Relaxed structures from a DFT study of a regular Zn-O bond near the interface of amorphous HfO2 on amorphous InGaZn4O7

They can include metastable forms and reference structures, such as a clean host or a free molecule. Learned potentials proposed many of the starting structures, and made any amorphous part.

A reaction's end (Ga11H2Hf40In11O158Zn44), relaxed in HSE06:
266
Lattice="11 0 0 0 11 0 0 0 26.5684" pbc="T T T"
O 4.352 8.659 0.044
H 8.049 2.884 0.309
O 10.955 7.116 0.549
O 2.936 6.49 0.614
In 1.75 2.511 0.777
O 7.31 3.008 0.914
O 6.701 8.95 0.94
O 9.756 9.509 0.927
Zn 7.336 7.109 1.143
Zn 0.186 10.835 1.068
Zn 5.477 1.975 1.322
O 1.351 4.44 1.387
O 6.161 5.583 1.379
Zn 2.845 8.376 1.38
O 5.237 0.067 1.48
O 1.874 9.984 1.537
In 7.974 10.451 1.539
H 7.795 1.955 1.812
Zn 4.417 6.066 1.949
O 0.137 1.616 2.066
Zn 3.382 0.023 2.152
Zn 10.213 7.927 2.197
O 8.273 1.313 2.447
O 2.855 1.903 2.433
Zn 7.093 4.31 2.583
Zn 5.543 9.16 2.569
O 5.531 3.177 2.795
O 9.147 4.126 2.804
O 8.471 7.265 2.801
O 4.206 7.841 2.841
Ga 9.684 2.429 2.907
Zn 1.489 5.144 3.147
O 3.462 5.452 3.597
O 7.078 9.983 3.566
Zn 1.261 1.761 3.715
O 0.181 6.511 3.66
In 3.826 3.291 3.826
O 10.321 9.173 3.951
O 4.074 10.532 3.989
In 9.098 5.733 4.162
Zn 5.827 0.268 4.418
O 1.801 3.528 4.421
Zn 8.264 8.699 4.439
O 10.168 1.862 4.624
O 7.169 4.863 4.583
Ga 3.659 7.067 4.58
O 2.241 8.356 4.641
Ga 0.459 7.944 4.79
Zn 10.225 10.933 4.758
O 1.415 0.304 5.117
O 5.043 2.061 5.122
Ga 2.84 10.02 5.193
Zn 6.439 3.352 5.439
O 8.313 7.203 5.684
O 5.109 7.405 5.652
Zn 1.106 4.688 5.909
O 10.108 4.975 5.892
Zn 6.561 6.129 6.024
O 8.948 10.403 6.117
Zn 9.645 3.078 6.152
O 2.433 6.078 6.294
O 6.08 10.844 6.394
O 0.123 7.919 6.589
Ga 1.246 1.361 6.659
O 7.836 2.42 6.737
Zn 4.733 1.278 6.833
Zn 5.43 8.971 6.757
O 5.42 4.529 6.869
O 3.401 9.532 6.905
Ga 7.748 0.508 6.955
O 0.557 3.015 6.951
In 9.5 6.569 7.339
O 2.9 1.139 7.448
Zn 10.243 9.56 7.375
Zn 3.768 5.299 7.505
Zn 2.012 7.625 7.581
O 0.148 0.313 7.703
O 7.692 5.517 8.01
In 6.637 3.666 8.406
O 6.388 8.338 8.37
O 5.298 2.037 8.537
Ga 2.716 10.46 8.485
Zn 0.701 3.905 8.743
O 10.729 5.584 8.744
O 7.743 0.264 8.764
O 9.436 8.398 8.758
O 1.496 9.098 8.822
O 2.668 4.157 8.92
O 3.536 6.902 8.863
Zn 3.359 2.357 9.224
Ga 0.286 0.927 9.445
Zn 4.676 8.362 9.48
In 6.777 6.465 9.608
O 4.234 10.256 9.622
Zn 5.781 0.547 9.653
O 10.737 2.597 9.817
In 7.746 9.348 9.807
O 2.079 0.766 9.851
O 5.394 4.908 10.034
In 10.979 8.958 10.296
Zn 8.298 1.355 10.439
O 7.401 3.122 10.399
O 10.156 10.886 10.396
In 3.353 5.518 10.466
Ga 10.307 5.933 10.468
O 8.462 6.127 10.878
O 6.107 7.995 10.865
O 4.104 2.089 11.054
O 0.55 7.139 11.06
O 6.951 10.981 11.109
Zn 5.599 3.354 11.356
O 8.972 8.876 11.491
In 3.348 10.984 11.546
Zn 8.453 4.271 11.619
O 10.448 4.557 11.708
Zn 10.784 2.626 11.776
O 1.612 9.806 11.928
O 3.736 6.942 12.044
O 2.331 4.611 12.082
Zn 2.072 7.956 12.159
O 9.103 1.598 12.304
Zn 9.446 10.62 12.26
Zn 2.762 2.673 12.398
Zn 8.319 7.396 12.533
Ga 5.19 7.963 12.57
O 4.742 9.752 12.587
O 1.039 1.821 12.97
Zn 6.4 10.788 12.958
Zn 0.576 5.44 13.076
O 5.15 4.013 13.167
O 6.567 7.047 13.416
O 3.729 0.939 13.465
O 8.179 4.095 13.537
Zn 3.483 5.081 13.654
Zn 1.054 10.857 13.696
O 6.543 1.621 13.791
O 1.404 7.114 13.76
Ga 8.272 2.266 13.864
Zn 6.49 5.104 13.945
O 9.562 6.649 13.859
O 10.213 9.964 13.907
Zn 10.748 8.103 14.339
O 7.187 9.604 14.313
O 2.952 3.192 14.397
O 10.927 4.241 14.617
Zn 4.085 10.264 14.608
Hf 4.808 2.239 14.685
O 4.533 8.205 14.71
O 2.191 9.726 14.882
Hf 1.133 2.671 14.983
O 9.296 1.518 15.192
Hf 9.257 5.232 15.296
Hf 2.592 7.714 15.391
Hf 8.769 10.299 15.426
O 3.088 5.753 15.456
Hf 6.53 7.853 15.529
O 0.963 0.843 15.614
O 7.247 5.89 15.593
O 4.775 0.691 16.02
O 5.072 3.773 16.049
O 0.659 7.923 16.14
O 8.487 8.325 16.117
O 8.151 3.749 16.199
O 7.554 0.433 16.596
O 10.267 9.956 16.696
O 1.823 3.29 16.801
Hf 1.317 10.238 16.868
O 5.377 6.569 17.007
O 5.883 9.097 17.031
Hf 3.348 4.641 17.148
O 9.776 5.986 17.061
Hf 8.718 2.082 17.211
O 2.925 8.757 17.15
Hf 6.572 4.713 17.348
Hf 10.152 7.956 17.498
Hf 5.829 0.065 17.679
O 10.226 3.487 18.023
O 1.911 0.662 18.102
Hf 4.474 7.93 18.171
O 10.105 1.008 18.305
O 7.215 2.848 18.308
O 2.955 6.241 18.362
Hf 0.871 2.272 18.496
O 4.861 4.281 18.493
O 7.671 5.838 18.723
O 0.471 9.241 18.651
O 8.785 8.636 18.92
O 4.678 9.891 18.975
O 7.418 0.25 19.061
Hf 9.558 5.095 19.145
O 5.071 1.492 19.219
O 2.272 3.81 19.178
O 0.154 6.649 19.181
Hf 9.283 10.602 19.579
O 5.577 7.394 19.834
Hf 4.138 3.246 20.076
Hf 1.767 5.66 20.079
Hf 7.63 7.621 20.228
Hf 7.162 1.993 20.313
O 8.617 3.619 20.344
O 0.554 1.996 20.487
Hf 1.095 8.88 20.464
Hf 4.347 0.001 20.576
O 2.65 7.533 20.72
O 2.389 10.372 20.691
O 8.929 1.123 20.847
O 10.889 4.649 20.75
O 8.93 6.359 20.926
O 10.81 10.371 21.038
O 3.3 1.71 21.148
O 5.86 3.439 21.068
O 3.436 4.893 21.251
O 8.299 9.488 21.256
O 6.122 0.542 21.486
Hf 9.948 2.754 21.552
Hf 4.658 7.364 21.69
O 4.762 9.417 21.831
Hf 1.537 0.842 21.885
O 10.932 7.932 22.018
O 6.717 7.891 22.125
O 1.328 5.857 22.345
Hf 10.15 5.905 22.461
O 7.808 2.559 22.641
Hf 6.677 9.937 22.589
O 5.644 5.886 22.703
O 1.515 3.016 22.83
Hf 6.419 4.069 22.941
Hf 9.938 9.878 22.896
O 10.764 1.111 23.028
O 1.383 9.706 23.014
Hf 2.722 4.474 23.149
O 10.193 3.942 23.208
O 3.565 7.462 23.389
Hf 1.523 7.658 23.442
O 4.482 3.442 23.53
O 8.21 5.515 23.457
O 8.261 10.9 23.495
O 2.522 0.843 23.709
O 8.836 8.297 23.791
Hf 7.083 7.111 24.139
O 5.669 0.747 24.384
O 6.113 8.982 24.441
Hf 0.293 2.528 24.549
O 10.924 6.766 24.466
Hf 7.673 1.48 24.575
Hf 3.996 1.879 24.813
O 2.396 5.73 24.766
O 10.694 9.78 24.842
O 6.972 3.534 24.868
Zn 8.967 4.233 24.865
Hf 1.792 10.44 24.984
O 9.367 2.202 25.256
O 2.196 3.036 25.338
O 5.601 6.184 25.307
O 2.062 8.435 25.271
Hf 3.879 7.163 25.442
O 10.813 4.235 25.703
Hf 9.851 8.127 25.662
O 3.595 0.088 25.848
O 8.184 7.043 25.933
O 0.824 0.955 26.041
Hf 5.54 10.22 26.057
O 7.348 0.298 26.268
Zn 5.921 4.391 26.338
O 4.605 2.869 26.437
Hf 1.052 5.643 26.356
